Relaxed structures from a DFT study of these cases:
- aniline adsorbed on amorphous Si2N2O with 1.7 NH2, 3.4 OH and 3.4 NH per nm²
- the reaction NH2* + aniline → NHPh* + NH3 on amorphous Si2N2O with 1.7 NH2, 3.4 OH and 3.4 NH per nm²
- the reaction aniline → NHPh* + H* (by N-H scission, opening one of the surface's Si-N bonds) on amorphous Si2N2O with 1.7 NH2, 3.4 OH and 3.4 NH per nm²
- the reaction OH* + aniline → NHPh* + H2O on amorphous Si2N2O with 1.7 NH2, 3.4 OH and 3.4 NH per nm²

They can include metastable forms and reference structures, such as a clean host or a free molecule. Learned potentials proposed many of the starting structures, and made any amorphous part.

A slab (C6H31N39O18Si35), relaxed in r2SCAN+rVV10 with the first 43 atoms held:
129
Lattice="10.922 0 0 0.0679 10.7905 0 0 0 32.5" pbc="T T F"
H 0.708 9.594 6
H 10.115 7.177 6.79
N 0.896 10.101 6.853
H 7.608 5.787 6.981
H 4.85 7.588 7.139
H 3.106 3.447 7.18
H 0.412 4.178 7.15
H 6.426 8.573 7.28
H 3.903 5.499 7.486
H 7.761 3.693 7.649
O 9.733 1.228 7.785
H 4.053 0.94 7.923
N 7.094 8.241 7.956
Si 10.594 10.637 7.956
N 2.712 3.195 8.079
Si 4.576 6.609 8.206
Si 7.427 6.565 8.23
Si 10.137 7.73 8.165
N 9.49 9.339 8.226
N 7.232 0.273 8.261
Si 1.631 9.395 8.302
H 3.095 9.39 8.338
N 7.762 3.068 8.436
Si 1.142 3.917 8.402
H 6.286 0.528 8.525
Si 8.35 1.5 8.583
N 0.922 7.84 8.628
Si 3.59 1.934 8.909
Si 7.85 9.495 8.861
N 6.018 6.035 9.082
N 8.939 6.819 9.06
N 0.775 10.541 9.269
N 3.588 7.161 9.469
O 0.424 2.97 9.571
N 1.164 5.246 9.554
Si 1.85 6.815 9.665
O 4.874 2.335 9.835
O 2.588 1.441 10.069
Si 8.107 3.356 10.133
N 8.503 1.684 10.304
N 9.365 4.446 10.44
Si 9.002 6.091 10.548
Si 0.161 4.258 10.594
Si 1.453 0.443 10.61
N 7.654 9.66 10.619
Si 6.159 5.466 10.726
N 6.688 3.83 10.953
Si 3.833 7.182 11.187
Si 7.771 0.539 11.263
Si 5.568 2.568 11.288
O 10.332 6.615 11.291
N 2.101 7.261 11.346
O 2.441 10.036 11.274
N 7.522 6.307 11.383
O 4.797 5.898 11.497
N 0.422 1.039 11.886
N 6.275 1.119 11.983
O 4.395 8.379 12.138
Si 1.798 8.782 12.071
N 0.127 9.111 12.102
O 4.6 3.387 12.282
N 0.418 4.023 12.32
Si 7.96 9.212 12.334
N 8.796 10.729 12.548
Si 10.416 7.637 12.562
Si 10.465 10.622 12.71
Si 0.827 2.417 12.86
Si 7.992 6.401 13.024
N 8.814 7.904 12.982
N 2.455 2.235 13.281
N 6.643 9.343 13.446
Si 5.932 0.193 13.47
Si 3.664 3.391 13.571
Si 10.749 5.066 13.71
N 0.365 6.733 13.701
N 2.311 8.679 13.717
Si 3.984 8.984 13.653
N 4.318 10.69 13.742
N 8.98 5.15 13.762
O 3.155 4.831 14.088
O 10.911 2.166 14.257
N 6.843 6.424 14.266
O 10.716 10.502 14.34
Si 3.244 1.139 14.374
O 6.586 1.033 14.731
Si 6.432 8.076 14.697
N 4.359 2.443 14.841
Si 1.373 7.673 14.772
N 4.767 8.21 14.945
Si 7.73 5.08 15.004
O 6.796 3.747 15.054
N 0.6 4.576 15.165
Si 0.335 0.919 15.267
Si 5.973 2.383 15.413
H 4.227 7.475 15.397
N 2.036 0.696 15.481
Si 2.242 5.015 15.463
H 10.848 9.167 15.453
H 0.319 3.695 15.567
N 2.345 6.682 15.785
O 0.476 8.483 15.871
O 7.346 8.438 16.009
H 2.241 0.011 16.199
H 3.327 3.366 16.428
H 7.707 7.664 16.468
N 8.339 5.438 16.558
H 9.323 5.679 16.602
O 10.597 1.059 16.702
O 2.838 4.157 16.706
H 8.079 10.151 16.664
H 2.213 6.926 16.76
H 9.681 0.671 16.931
N 6.089 2.202 17.121
H 8.097 4.853 17.343
N 8.3 0.015 17.39
H 7.639 0.788 17.434
H 5.506 1.483 17.53
H 5.974 3.045 17.667
H 9.627 8.513 17.747
C 8.556 10.155 18.625
C 9.241 8.939 18.668
H 7.536 0.898 19.788
C 8.124 10.736 19.818
H 9.998 7.365 19.903
C 9.462 8.308 19.883
C 8.358 10.101 21.03
C 9.022 8.881 21.071
H 8.015 10.564 21.948
H 9.201 8.387 22.018

A slab (C6H31N39O18Si35), relaxed in r2SCAN+rVV10 with the first 43 atoms held:
129
Lattice="10.922 0 0 0.0679 10.7905 0 0 0 32.5" pbc="T T F"
H 0.708 9.594 6
H 10.115 7.177 6.79
N 0.896 10.101 6.853
H 7.608 5.787 6.981
H 4.85 7.588 7.139
H 3.106 3.447 7.18
H 0.412 4.178 7.15
H 6.426 8.573 7.28
H 3.903 5.499 7.486
H 7.761 3.693 7.649
O 9.733 1.228 7.785
H 4.053 0.94 7.923
N 7.094 8.241 7.956
Si 10.594 10.637 7.956
N 2.712 3.195 8.079
Si 4.576 6.609 8.206
Si 7.427 6.565 8.23
Si 10.137 7.73 8.165
N 9.49 9.339 8.226
N 7.232 0.273 8.261
Si 1.631 9.395 8.302
H 3.095 9.39 8.338
N 7.762 3.068 8.436
Si 1.142 3.917 8.402
H 6.286 0.528 8.525
Si 8.35 1.5 8.583
N 0.922 7.84 8.628
Si 3.59 1.934 8.909
Si 7.85 9.495 8.861
N 6.018 6.035 9.082
N 8.939 6.819 9.06
N 0.775 10.541 9.269
N 3.588 7.161 9.469
O 0.424 2.97 9.571
N 1.164 5.246 9.554
Si 1.85 6.815 9.665
O 4.874 2.335 9.835
O 2.588 1.441 10.069
Si 8.107 3.356 10.133
N 8.503 1.684 10.304
N 9.365 4.446 10.44
Si 9.002 6.091 10.548
Si 0.161 4.258 10.594
Si 1.453 0.443 10.61
N 7.654 9.66 10.619
Si 6.16 5.466 10.726
N 6.688 3.83 10.953
Si 3.833 7.183 11.187
Si 7.771 0.539 11.263
Si 5.569 2.568 11.289
O 10.332 6.615 11.291
N 2.101 7.262 11.346
O 2.441 10.036 11.274
N 7.522 6.307 11.383
O 4.797 5.898 11.497
N 0.422 1.039 11.886
N 6.275 1.119 11.983
O 4.395 8.379 12.138
Si 1.798 8.783 12.071
N 0.127 9.112 12.102
O 4.6 3.387 12.282
N 0.419 4.023 12.319
Si 7.96 9.212 12.334
N 8.796 10.73 12.548
Si 10.416 7.638 12.562
Si 10.465 10.622 12.71
Si 0.827 2.418 12.859
Si 7.992 6.401 13.024
N 8.814 7.905 12.982
N 2.455 2.235 13.281
N 6.643 9.342 13.448
Si 5.932 0.192 13.471
Si 3.665 3.391 13.571
Si 10.749 5.066 13.709
N 0.365 6.734 13.701
N 2.311 8.679 13.718
Si 3.984 8.984 13.653
N 4.317 10.69 13.743
N 8.981 5.149 13.759
O 3.156 4.832 14.088
O 10.912 2.167 14.256
N 6.846 6.424 14.269
O 10.716 10.503 14.341
Si 3.244 1.139 14.375
O 6.585 1.033 14.731
Si 6.432 8.075 14.698
N 4.359 2.443 14.842
Si 1.373 7.673 14.773
N 4.767 8.209 14.944
Si 7.733 5.078 15.004
O 6.797 3.746 15.054
N 0.601 4.577 15.163
Si 0.335 0.92 15.267
Si 5.973 2.383 15.414
H 4.226 7.476 15.398
N 2.035 0.697 15.481
Si 2.243 5.016 15.462
H 10.845 9.165 15.456
H 0.321 3.694 15.563
N 2.345 6.683 15.785
O 0.476 8.482 15.872
O 7.342 8.435 16.014
H 2.241 0.012 16.2
H 3.329 3.368 16.426
H 7.702 7.66 16.471
N 8.34 5.431 16.56
H 9.32 5.686 16.6
O 10.594 1.066 16.701
O 2.838 4.157 16.705
H 8.082 10.143 16.668
H 2.209 6.925 16.76
H 9.681 0.673 16.931
N 6.09 2.202 17.121
H 8.12 4.818 17.332
N 8.301 0.013 17.389
H 7.638 0.785 17.424
H 5.508 1.482 17.532
H 5.978 3.044 17.67
H 9.614 8.507 17.773
C 8.549 10.164 18.631
C 9.228 8.944 18.688
H 7.53 0.921 19.775
C 8.115 10.759 19.816
H 9.97 7.378 19.942
C 9.442 8.324 19.91
C 8.342 10.134 21.036
C 8.999 8.912 21.091
H 7.997 10.607 21.948
H 9.172 8.426 22.043

A slab (C6H31N39O18Si35), relaxed in r2SCAN+rVV10 with the first 43 atoms held:
129
Lattice="10.922 0 0 0.0679 10.7905 0 0 0 32.5" pbc="T T F"
H 0.708 9.594 6
H 10.115 7.177 6.79
N 0.896 10.101 6.853
H 7.608 5.787 6.981
H 4.85 7.588 7.139
H 3.106 3.447 7.18
H 0.412 4.178 7.15
H 6.426 8.573 7.28
H 3.903 5.499 7.486
H 7.761 3.693 7.649
O 9.733 1.228 7.785
H 4.053 0.94 7.923
N 7.094 8.241 7.956
Si 10.594 10.637 7.956
N 2.712 3.195 8.079
Si 4.576 6.609 8.206
Si 7.427 6.565 8.23
Si 10.137 7.73 8.165
N 9.49 9.339 8.226
N 7.232 0.273 8.261
Si 1.631 9.395 8.302
H 3.095 9.39 8.338
N 7.762 3.068 8.436
Si 1.142 3.917 8.402
H 6.286 0.528 8.525
Si 8.35 1.5 8.583
N 0.922 7.84 8.628
Si 3.59 1.934 8.909
Si 7.85 9.495 8.861
N 6.018 6.035 9.082
N 8.939 6.819 9.06
N 0.775 10.541 9.269
N 3.588 7.161 9.469
O 0.424 2.97 9.571
N 1.164 5.246 9.554
Si 1.85 6.815 9.665
O 4.874 2.335 9.835
O 2.588 1.441 10.069
Si 8.107 3.356 10.133
N 8.503 1.684 10.304
N 9.365 4.446 10.44
Si 9.002 6.091 10.548
Si 0.161 4.258 10.594
Si 1.458 0.439 10.61
N 7.654 9.662 10.611
Si 6.164 5.468 10.73
N 6.688 3.831 10.952
Si 3.831 7.174 11.188
Si 7.767 0.541 11.26
Si 5.567 2.571 11.288
O 10.335 6.611 11.29
N 2.1 7.254 11.347
O 2.448 10.032 11.274
N 7.524 6.31 11.393
O 4.798 5.894 11.499
N 0.432 1.039 11.887
N 6.266 1.116 11.976
O 4.38 8.369 12.147
Si 1.804 8.777 12.07
N 0.134 9.108 12.079
O 4.592 3.378 12.282
N 0.417 4.021 12.32
Si 7.96 9.21 12.315
N 8.798 10.728 12.54
Si 10.423 7.639 12.554
Si 10.467 10.614 12.689
Si 0.833 2.421 12.864
Si 8.009 6.412 13.036
N 8.824 7.917 12.974
N 2.455 2.239 13.311
Si 5.912 0.176 13.448
N 6.624 9.333 13.4
Si 3.688 3.375 13.593
Si 10.739 5.068 13.714
N 0.358 6.737 13.706
N 2.304 8.665 13.725
Si 3.975 8.972 13.664
N 8.979 5.154 13.763
N 4.303 10.675 13.756
O 3.197 4.824 14.111
O 10.897 2.144 14.255
N 6.875 6.459 14.298
O 10.722 10.468 14.319
Si 3.241 1.134 14.405
O 6.594 0.965 14.726
Si 6.448 8.101 14.686
O 6.795 3.691 14.792
Si 1.367 7.66 14.781
N 4.384 2.413 14.855
N 4.771 8.185 14.95
Si 7.683 5.045 14.981
N 0.62 4.556 15.142
Si 0.35 0.882 15.228
H 4.278 7.368 15.305
Si 6.031 2.365 15.364
N 2.022 0.691 15.507
Si 2.252 4.994 15.462
H 10.789 9.087 15.538
H 0.325 3.688 15.559
N 2.342 6.666 15.795
O 0.502 8.464 15.917
O 7.379 8.516 15.973
H 7.445 9.466 16.112
H 2.353 10.763 16.197
H 3.335 3.36 16.49
H 9.561 1.058 16.647
N 8.061 5.2 16.619
O 10.521 0.987 16.664
O 2.814 4.143 16.724
H 2.109 6.849 16.767
H 8.575 6.012 16.929
N 6.357 2.308 17.033
H 3.491 8.725 16.952
H 8.29 4.38 17.159
N 3.068 9.494 17.452
H 6.052 1.506 17.571
H 6.192 3.149 17.57
H 5.655 9.007 17.798
H 2.133 9.291 17.776
C 3.916 10.151 18.343
C 5.273 9.818 18.409
C 3.363 0.404 19.137
H 2.317 0.685 19.067
H 7.164 10.221 19.327
C 6.118 10.502 19.274
C 4.216 1.08 19.997
C 5.564 0.741 20.075
H 3.823 1.884 20.609
H 6.224 1.269 20.752

A slab (C6H31N39O18Si35), relaxed in r2SCAN+rVV10 with the first 43 atoms held:
129
Lattice="10.922 0 0 0.0679 10.7905 0 0 0 32.5" pbc="T T F"
H 0.708 9.594 6
H 10.115 7.177 6.79
N 0.896 10.101 6.853
H 7.608 5.787 6.981
H 4.85 7.588 7.139
H 3.106 3.447 7.18
H 0.412 4.178 7.15
H 6.426 8.573 7.28
H 3.903 5.499 7.486
H 7.761 3.693 7.649
O 9.733 1.228 7.785
H 4.053 0.94 7.923
N 7.094 8.241 7.956
Si 10.594 10.637 7.956
N 2.712 3.195 8.079
Si 4.576 6.609 8.206
Si 7.427 6.565 8.23
Si 10.137 7.73 8.165
N 9.49 9.339 8.226
N 7.232 0.273 8.261
Si 1.631 9.395 8.302
H 3.095 9.39 8.338
N 7.762 3.068 8.436
Si 1.142 3.917 8.402
H 6.286 0.528 8.525
Si 8.35 1.5 8.583
N 0.922 7.84 8.628
Si 3.59 1.934 8.909
Si 7.85 9.495 8.861
N 6.018 6.035 9.082
N 8.939 6.819 9.06
N 0.775 10.541 9.269
N 3.588 7.161 9.469
O 0.424 2.97 9.571
N 1.164 5.246 9.554
Si 1.85 6.815 9.665
O 4.874 2.335 9.835
O 2.588 1.441 10.069
Si 8.107 3.356 10.133
N 8.503 1.684 10.304
N 9.365 4.446 10.44
Si 9.002 6.091 10.548
Si 0.161 4.258 10.594
Si 1.456 0.442 10.607
N 7.652 9.66 10.618
Si 6.161 5.467 10.729
N 6.686 3.829 10.955
Si 3.834 7.183 11.187
Si 7.764 0.54 11.26
Si 5.564 2.566 11.292
O 10.336 6.609 11.288
N 2.102 7.26 11.346
O 2.448 10.039 11.272
N 7.523 6.312 11.384
O 4.799 5.9 11.501
N 0.426 1.044 11.879
N 6.264 1.11 11.978
O 4.386 8.386 12.138
Si 1.802 8.784 12.065
N 0.13 9.111 12.071
O 4.589 3.367 12.293
N 0.425 4.02 12.319
Si 7.958 9.216 12.333
Si 10.424 7.641 12.55
N 8.797 10.733 12.543
Si 10.466 10.618 12.68
Si 0.831 2.416 12.864
Si 8.005 6.415 13.023
N 8.826 7.916 12.977
N 2.449 2.222 13.322
N 6.641 9.341 13.447
Si 5.925 0.192 13.475
Si 3.674 3.373 13.598
Si 10.751 5.07 13.701
N 8.988 5.154 13.742
N 0.368 6.738 13.694
N 2.3 8.687 13.718
Si 3.975 8.986 13.657
N 4.31 10.689 13.778
O 3.168 4.821 14.101
O 10.888 2.154 14.252
N 6.872 6.445 14.277
O 10.743 10.479 14.306
Si 3.24 1.139 14.435
O 6.606 1.032 14.711
Si 6.43 8.078 14.701
Si 1.367 7.674 14.773
N 4.36 2.433 14.883
O 6.731 3.755 14.869
N 4.76 8.185 14.93
Si 7.715 5.043 14.963
Si 0.329 0.896 15.235
N 0.603 4.575 15.153
H 4.229 7.424 15.35
Si 6.005 2.385 15.4
N 2.006 0.729 15.547
H 0.329 3.686 15.542
Si 2.244 5.014 15.465
H 10.799 9.126 15.48
N 2.344 6.684 15.78
O 0.461 8.465 15.881
O 7.274 8.449 16.068
H 2.242 0.182 16.371
H 7.754 7.697 16.437
H 3.317 3.371 16.462
N 8.292 5.251 16.55
H 9.517 0.944 16.625
O 10.478 0.982 16.655
O 2.819 4.163 16.721
H 9.272 5.485 16.653
H 2.236 6.928 16.758
N 6.299 2.263 17.068
H 4.044 9.121 17.067
H 8.021 4.566 17.243
H 6.241 1.326 17.472
H 6.364 9.539 17.535
H 5.864 2.933 17.687
H 1.692 9.285 17.84
C 3.799 9.663 17.976
N 6.146 10.228 18.248
C 2.482 9.759 18.414
C 4.831 10.264 18.707
H 6.846 10.255 18.973
C 2.168 10.463 19.572
C 4.442 0.175 19.874
H 1.14 10.545 19.9
C 3.124 0.271 20.297
H 5.234 0.65 20.444
H 2.898 0.825 21.201

A slab (C6H31N39O18Si35), relaxed in r2SCAN+rVV10 with the first 43 atoms held:
129
Lattice="10.922 0 0 0.0679 10.7905 0 0 0 32.5" pbc="T T F"
H 0.708 9.594 6
H 10.115 7.177 6.79
N 0.896 10.101 6.853
H 7.608 5.787 6.981
H 4.85 7.588 7.139
H 3.106 3.447 7.18
H 0.412 4.178 7.15
H 6.426 8.573 7.28
H 3.903 5.499 7.486
H 7.761 3.693 7.649
O 9.733 1.228 7.785
H 4.053 0.94 7.923
N 7.094 8.241 7.956
Si 10.594 10.637 7.956
N 2.712 3.195 8.079
Si 4.576 6.609 8.206
Si 7.427 6.565 8.23
Si 10.137 7.73 8.165
N 9.49 9.339 8.226
N 7.232 0.273 8.261
Si 1.631 9.395 8.302
H 3.095 9.39 8.338
N 7.762 3.068 8.436
Si 1.142 3.917 8.402
H 6.286 0.528 8.525
Si 8.35 1.5 8.583
N 0.922 7.84 8.628
Si 3.59 1.934 8.909
Si 7.85 9.495 8.861
N 6.018 6.035 9.082
N 8.939 6.819 9.06
N 0.775 10.541 9.269
N 3.588 7.161 9.469
O 0.424 2.97 9.571
N 1.164 5.246 9.554
Si 1.85 6.815 9.665
O 4.874 2.335 9.835
O 2.588 1.441 10.069
Si 8.107 3.356 10.133
N 8.503 1.684 10.304
N 9.365 4.446 10.44
Si 9.002 6.091 10.548
Si 0.161 4.258 10.594
Si 1.456 0.443 10.607
N 7.652 9.66 10.618
Si 6.161 5.467 10.729
N 6.686 3.829 10.955
Si 3.834 7.183 11.187
Si 7.764 0.54 11.26
Si 5.564 2.566 11.292
O 10.336 6.609 11.288
N 2.102 7.26 11.346
O 2.447 10.039 11.272
N 7.523 6.312 11.384
O 4.799 5.901 11.501
N 0.426 1.044 11.879
N 6.265 1.11 11.978
O 4.386 8.387 12.137
Si 1.801 8.784 12.065
N 0.13 9.111 12.071
O 4.589 3.367 12.293
N 0.425 4.02 12.319
Si 7.958 9.215 12.333
Si 10.424 7.641 12.549
N 8.797 10.733 12.543
Si 10.466 10.618 12.68
Si 0.832 2.416 12.864
Si 8.005 6.414 13.023
N 8.826 7.916 12.977
N 2.449 2.222 13.323
N 6.641 9.341 13.447
Si 5.926 0.192 13.475
Si 3.675 3.373 13.599
Si 10.751 5.07 13.702
N 8.988 5.154 13.744
N 0.368 6.738 13.694
N 2.3 8.687 13.718
Si 3.975 8.987 13.655
N 4.31 10.689 13.778
O 3.169 4.82 14.102
O 10.889 2.154 14.253
N 6.871 6.444 14.277
O 10.744 10.48 14.305
Si 3.241 1.138 14.435
O 6.606 1.031 14.711
Si 6.429 8.078 14.701
Si 1.367 7.674 14.773
N 4.361 2.432 14.883
O 6.732 3.756 14.875
N 4.759 8.184 14.928
Si 7.715 5.044 14.964
Si 0.33 0.895 15.235
N 0.604 4.575 15.154
H 4.228 7.424 15.349
Si 6.006 2.384 15.403
N 2.007 0.729 15.548
H 0.331 3.686 15.541
Si 2.244 5.015 15.466
H 10.798 9.124 15.481
N 2.345 6.685 15.779
O 0.461 8.464 15.881
O 7.271 8.449 16.068
H 2.243 0.182 16.372
H 7.757 7.698 16.434
H 3.316 3.372 16.467
N 8.295 5.261 16.549
H 9.518 0.946 16.626
H 9.277 5.488 16.648
O 10.48 0.981 16.655
O 2.821 4.166 16.723
H 2.239 6.93 16.758
H 4.094 9.159 17.036
N 6.297 2.258 17.07
H 8.02 4.587 17.25
H 6.247 1.323 17.48
H 6.407 9.556 17.547
H 5.871 2.931 17.691
H 1.737 9.267 17.804
C 3.84 9.657 17.968
N 6.18 10.228 18.275
C 2.521 9.72 18.404
C 4.864 10.231 18.732
H 6.878 10.244 19.003
C 2.195 10.363 19.594
C 4.464 0.081 19.931
H 1.165 10.42 19.92
C 3.143 0.144 20.352
H 5.249 0.534 20.528
H 2.908 0.649 21.282

A slab (C6H31N39O18Si35), relaxed in r2SCAN+rVV10 with the first 43 atoms held:
129
Lattice="10.922 0 0 0.0679 10.7905 0 0 0 32.5" pbc="T T F"
H 0.708 9.594 6
H 10.115 7.177 6.79
N 0.896 10.101 6.853
H 7.608 5.787 6.981
H 4.85 7.588 7.139
H 3.106 3.447 7.18
H 0.412 4.178 7.15
H 6.426 8.573 7.28
H 3.903 5.499 7.486
H 7.761 3.693 7.649
O 9.733 1.228 7.785
H 4.053 0.94 7.923
N 7.094 8.241 7.956
Si 10.594 10.637 7.956
N 2.712 3.195 8.079
Si 4.576 6.609 8.206
Si 7.427 6.565 8.23
Si 10.137 7.73 8.165
N 9.49 9.339 8.226
N 7.232 0.273 8.261
Si 1.631 9.395 8.302
H 3.095 9.39 8.338
N 7.762 3.068 8.436
Si 1.142 3.917 8.402
H 6.286 0.528 8.525
Si 8.35 1.5 8.583
N 0.922 7.84 8.628
Si 3.59 1.934 8.909
Si 7.85 9.495 8.861
N 6.018 6.035 9.082
N 8.939 6.819 9.06
N 0.775 10.541 9.269
N 3.588 7.161 9.469
O 0.424 2.97 9.571
N 1.164 5.246 9.554
Si 1.85 6.815 9.665
O 4.874 2.335 9.835
O 2.588 1.441 10.069
Si 8.107 3.356 10.133
N 8.503 1.684 10.304
N 9.365 4.446 10.44
Si 9.002 6.091 10.548
Si 0.161 4.258 10.594
Si 1.454 0.443 10.61
N 7.65 9.66 10.619
Si 6.159 5.464 10.725
N 6.687 3.828 10.954
Si 3.833 7.181 11.189
Si 7.765 0.54 11.262
Si 5.566 2.567 11.293
O 10.332 6.614 11.293
N 2.1 7.261 11.347
O 2.442 10.037 11.276
N 7.521 6.312 11.371
O 4.796 5.897 11.496
N 0.424 1.041 11.887
N 6.269 1.114 11.985
O 4.389 8.377 12.146
Si 1.797 8.782 12.072
N 0.127 9.112 12.097
O 4.594 3.379 12.289
N 0.42 4.024 12.32
Si 7.956 9.215 12.335
N 8.793 10.731 12.546
Si 10.416 7.64 12.56
Si 10.461 10.623 12.701
Si 0.831 2.42 12.861
Si 7.991 6.409 13.008
N 8.815 7.91 12.98
N 2.454 2.233 13.298
Si 5.929 0.188 13.48
N 6.643 9.335 13.457
Si 3.672 3.385 13.588
Si 10.741 5.07 13.705
N 8.976 5.155 13.742
N 0.36 6.738 13.704
N 2.303 8.68 13.723
Si 3.977 8.986 13.66
N 4.312 10.69 13.755
O 3.154 4.826 14.099
N 6.817 6.413 14.22
O 10.904 2.168 14.255
O 10.715 10.497 14.333
Si 3.242 1.139 14.398
O 6.594 1.016 14.733
Si 6.419 8.051 14.686
Si 1.367 7.672 14.777
N 4.354 2.437 14.868
O 6.731 3.733 14.857
Si 7.682 5.041 14.935
N 4.759 8.211 14.953
N 0.587 4.578 15.164
Si 0.318 0.92 15.257
Si 5.99 2.376 15.402
H 4.22 7.472 15.401
H 10.852 9.171 15.424
N 2.016 0.703 15.497
Si 2.231 5.01 15.464
H 0.309 3.689 15.55
N 2.332 6.678 15.792
O 0.469 8.496 15.874
O 7.325 8.298 16.041
H 2.226 0.038 16.231
H 3.312 3.359 16.424
H 7.659 7.453 16.394
N 8.232 5.346 16.527
H 9.233 5.485 16.613
O 10.523 1.077 16.673
O 2.817 4.145 16.708
H 2.198 6.915 16.768
H 9.816 0.435 16.972
H 8.49 9.408 16.999
N 6.214 2.295 17.08
H 7.918 4.714 17.252
H 6.434 1.424 17.54
H 5.723 2.914 17.705
N 9.028 9.943 17.68
H 6.392 9.712 17.908
H 9.858 9.43 17.952
C 6.855 10.225 18.745
C 8.245 10.372 18.768
H 5.009 10.6 19.761
C 6.086 10.721 19.792
C 8.778 0.223 19.854
H 9.855 0.356 19.862
C 6.616 0.568 20.871
C 8.001 0.705 20.896
H 6.014 0.949 21.685
H 8.48 1.203 21.73

A slab (H24N38O18Si35), relaxed in r2SCAN+rVV10 with the first 43 atoms held:
115
Lattice="10.922 0 0 0.0679 10.7905 0 0 0 32.5" pbc="T T F"
H 0.708 9.594 6
H 10.115 7.177 6.79
N 0.896 10.101 6.853
H 7.608 5.787 6.981
H 4.85 7.588 7.139
H 3.106 3.447 7.18
H 0.412 4.178 7.15
H 6.426 8.573 7.28
H 3.903 5.499 7.486
H 7.761 3.693 7.649
O 9.733 1.228 7.785
H 4.053 0.94 7.923
N 7.094 8.241 7.956
Si 10.594 10.637 7.956
N 2.712 3.195 8.079
Si 4.576 6.609 8.206
Si 7.427 6.565 8.23
Si 10.137 7.73 8.165
N 9.49 9.339 8.226
N 7.232 0.273 8.261
Si 1.631 9.395 8.302
H 3.095 9.39 8.338
N 7.762 3.068 8.436
Si 1.142 3.917 8.402
H 6.286 0.528 8.525
Si 8.35 1.5 8.583
N 0.922 7.84 8.628
Si 3.59 1.934 8.909
Si 7.85 9.495 8.861
N 6.018 6.035 9.082
N 8.939 6.819 9.06
N 0.775 10.541 9.269
N 3.588 7.161 9.469
O 0.424 2.97 9.571
N 1.164 5.246 9.554
Si 1.85 6.815 9.665
O 4.874 2.335 9.835
O 2.588 1.441 10.069
Si 8.107 3.356 10.133
N 8.503 1.684 10.304
N 9.365 4.446 10.44
Si 9.002 6.091 10.548
Si 0.161 4.258 10.594
Si 1.458 0.44 10.608
N 7.652 9.656 10.613
Si 6.162 5.466 10.728
N 6.686 3.828 10.954
Si 3.834 7.177 11.188
Si 7.765 0.536 11.253
Si 5.567 2.564 11.289
O 10.337 6.605 11.29
N 2.103 7.256 11.347
O 2.45 10.035 11.27
N 7.522 6.309 11.388
O 4.796 5.891 11.498
N 0.431 1.041 11.884
N 6.265 1.106 11.964
O 4.39 8.374 12.142
Si 1.806 8.781 12.067
N 0.134 9.107 12.069
O 4.599 3.36 12.302
N 0.419 4.018 12.323
Si 7.957 9.213 12.328
Si 10.423 7.64 12.55
N 8.798 10.731 12.534
Si 10.465 10.612 12.676
Si 0.831 2.415 12.868
Si 7.997 6.416 13.03
N 8.824 7.915 12.973
N 2.45 2.229 13.328
N 6.637 9.344 13.434
Si 5.926 0.19 13.456
Si 3.677 3.375 13.602
Si 10.745 5.072 13.707
N 0.362 6.741 13.701
N 2.309 8.681 13.719
Si 3.986 8.981 13.66
N 8.98 5.154 13.754
N 4.312 10.69 13.759
O 3.173 4.822 14.102
O 10.903 2.145 14.265
N 6.87 6.456 14.291
O 10.726 10.466 14.302
Si 3.243 1.131 14.418
O 6.61 1.041 14.683
Si 6.446 8.104 14.719
Si 1.373 7.674 14.775
N 4.359 2.429 14.89
O 6.731 3.768 14.939
Si 7.715 5.064 14.987
N 4.773 8.214 14.951
Si 0.33 0.871 15.229
N 0.603 4.574 15.155
Si 6.006 2.375 15.396
H 4.244 7.469 15.401
N 2.014 0.675 15.521
H 0.33 3.683 15.54
Si 2.244 5.013 15.463
H 10.779 9.091 15.516
N 2.348 6.68 15.782
O 0.494 8.472 15.899
O 7.339 8.522 16.024
H 2.282 10.744 16.204
H 3.336 3.373 16.432
H 7.762 7.782 16.474
N 8.31 5.29 16.564
H 9.543 0.867 16.652
O 10.501 0.955 16.659
O 2.819 4.147 16.711
H 9.283 5.552 16.653
H 2.206 6.919 16.757
N 6.293 2.181 17.066
H 8.06 4.623 17.279
H 6.227 1.247 17.443
H 5.914 2.847 17.723
